Relaxed structures from a DFT study of these cases:
- solid In(CH2SiMe3)3 (CH2SiMe3 has SMILES C[Si](C)(C)[CH2-]); molecular crystal, 2 formula units per primitive cell
- gaseous In(CH2SiMe3)3 (CH2SiMe3 has SMILES C[Si](C)(C)[CH2-]); 2 formula units per primitive cell

They can include metastable forms, forms that only their symmetry keeps from distorting, and reference structures, such as a clean host or a free molecule. Many lattices were held, and may come from another functional.

The crystal (InSi3C12H33), relaxed in rev-vdW-DF2 with the lattice free:
{"group": "P-1", "cell": {"a": 10.059, "b": 10.146, "c": 10.161, "alpha": 69.65, "beta": 73.21, "gamma": 78.51}, "sites": [["C", "2i", 0.0916, 0.8103, 0.5032], ["C", "2i", 0.0954, 0.1568, 0.8435], ["C", "2i", 0.1075, 0.4678, 0.1905], ["C", "2i", 0.195, 0.7605, 0.7753], ["C", "2i", 0.2154, 0.4233, 0.4579], ["C", "2i", 0.2223, 0.1113, 0.0964], ["C", "2i", 0.2884, 0.6799, 0.1795], ["C", "2i", 0.2938, 0.9986, 0.5009], ["C", "2i", 0.2993, 0.3609, 0.8186], ["C", "2i", 0.4002, 0.687, 0.5103], ["C", "2i", 0.4084, 0.0527, 0.8231], ["C", "2i", 0.4195, 0.3776, 0.183], ["H", "2i", 0.0018, 0.1335, 0.4426], ["H", "2i", 0.0028, 0.2147, 0.8966], ["H", "2i", 0.0108, 0.5273, 0.2353], ["H", "2i", 0.0664, 0.7032, 0.5228], ["H", "2i", 0.076, 0.0449, 0.8801], ["H", "2i", 0.089, 0.3561, 0.2244], ["H", "2i", 0.1035, 0.1984, 0.7261], ["H", "2i", 0.1071, 0.4655, 0.5004], ["H", "2i", 0.1092, 0.8654, 0.386], ["H", "2i", 0.1154, 0.842, 0.809], ["H", "2i", 0.1271, 0.1698, 0.1446], ["H", "2i", 0.1273, 0.5089, 0.0716], ["H", "2i", 0.1504, 0.6588, 0.8257], ["H", "2i", 0.1949, 0.7464, 0.2183], ["H", "2i", 0.2053, 0.0691, 0.5419], ["H", "2i", 0.2083, 0.9977, 0.1402], ["H", "2i", 0.2107, 0.4275, 0.8663], ["H", "2i", 0.2169, 0.3071, 0.4952], ["H", "2i", 0.2851, 0.7529, 0.8196], ["H", "2i", 0.3098, 0.1271, 0.1322], ["H", "2i", 0.3103, 0.7144, 0.0604], ["H", "2i", 0.3182, 0.0377, 0.3818], ["H", "2i", 0.3771, 0.7015, 0.2092], ["H", "2i", 0.3847, 0.0066, 0.5364], ["H", "2i", 0.3874, 0.9411, 0.8739], ["H", "2i", 0.3908, 0.3713, 0.852], ["H", "2i", 0.4146, 0.2639, 0.2426], ["H", "2i", 0.4292, 0.0762, 0.7051], ["H", "2i", 0.43, 0.3918, 0.068], ["H", "2i", 0.4319, 0.7294, 0.3914], ["H", "2i", 0.484, 0.6951, 0.5568], ["H", "2i", 0.4847, 0.5923, 0.8081], ["H", "2i", 0.4952, 0.937, 0.1518], ["In", "2i", 0.3312, 0.4716, 0.5852], ["Si", "2i", 0.2465, 0.8117, 0.5718], ["Si", "2i", 0.2572, 0.1733, 0.8926], ["Si", "2i", 0.2586, 0.4872, 0.2556]]}

A free molecule (12 C, 33 H, 1 In and 3 Si atoms), relaxed in rev-vdW-DF2:
49
pbc="F F F"
H -1.399 2.381 -4.005
H -2.179 3.829 -3.323
H -2.99 2.247 -3.225
H 0.984 3.237 -0.503
H 0.378 4.379 -1.718
H 1.185 2.88 -2.234
H -3.221 2.562 -0.082
H -2.465 4.162 -0.269
H -1.772 2.976 0.861
H 0.004 -2.911 2.529
H -0.845 -2.634 0.988
H -1.639 -3.544 2.285
H -4.05 -1.478 2.033
H -3.146 -0.58 0.793
H -3.738 0.261 2.242
H -1.155 -1.594 5.172
H -2.492 -0.427 5.062
H -2.793 -2.157 4.762
H 1.77 0.145 -2.9
H 3.494 0.559 -2.761
H 2.998 -0.894 -3.658
H 1.707 -3.319 -0.327
H 1.955 -3.436 -2.083
H 0.668 -2.396 -1.441
H 5.414 -1.194 -1.029
H 4.901 -2.635 -1.942
H 4.784 -2.615 -0.166
H -0.406 0.123 -2.117
H -1.852 0.069 -1.071
H 0.368 0.253 3.229
H -0.966 1.287 2.648
H 3.039 0.759 0.194
H 2.843 -0.667 1.235
In 0.387 0.236 0.502
C -2.012 2.751 -3.168
C 0.493 3.307 -1.49
C -2.254 3.09 -0.124
C -0.979 -2.684 2.084
C -3.302 -0.683 1.878
C -2.069 -1.34 4.612
C 2.779 -0.279 -2.77
C 1.701 -2.741 -1.266
C 4.664 -2 -1.072
C -0.891 0.584 -1.241
C -0.47 0.309 2.516
C 2.52 -0.213 0.282
Si -1.173 2.414 -1.514
Si -1.696 -1.08 2.782
Si 2.917 -1.297 -1.189

A free molecule (12 C, 33 H, 1 In and 3 Si atoms), relaxed in rev-vdW-DF2:
49
pbc="F F F"
H 2.285 0.731 -4.965
H 3.486 0.019 -3.866
H 3.38 1.788 -4.04
H 1.787 1.309 -0.114
H 3.123 2.045 -1.017
H 3.112 0.291 -0.731
H -0.19 2.286 -3.783
H 0.959 3.331 -2.915
H -0.336 2.499 -2.024
H -0.653 3.12 0.374
H -0.072 1.753 1.356
H -0.943 3.091 2.127
H -2.898 0.942 3.35
H -2.038 -0.352 2.485
H -3.792 -0.156 2.273
H -3.777 3.581 0.107
H -4.908 2.389 0.784
H -3.958 3.431 1.871
H 1.35 -0.153 1.753
H 0.349 -0.746 3.102
H 2.095 -1.079 3.068
H 2.178 -3.843 -0.254
H 3.274 -3.006 0.869
H 2.434 -2.089 -0.403
H 0.003 -3.873 3.478
H 1.763 -4.095 3.326
H 0.655 -4.989 2.257
H 1.168 -1.551 -2.519
H -0.1 -0.711 -3.446
H -2.485 1.272 -1.524
H -3.446 0.006 -0.719
H -1.589 -2.479 1.202
H -0.806 -3.426 -0.088
In -0.878 -0.833 -0.858
C 2.786 0.86 -3.993
C 2.471 1.157 -0.965
C 0.386 2.391 -2.849
C -0.905 2.463 1.222
C -2.844 0.393 2.396
C -3.923 2.861 0.928
C 1.193 -1.002 2.44
C 2.322 -2.913 0.32
C 0.822 -4.021 2.756
C 0.521 -0.658 -2.533
C -2.517 0.602 -0.648
C -0.713 -2.516 0.533
Si 1.532 0.917 -2.584
Si -2.547 1.571 0.954
Si 0.885 -2.612 1.504
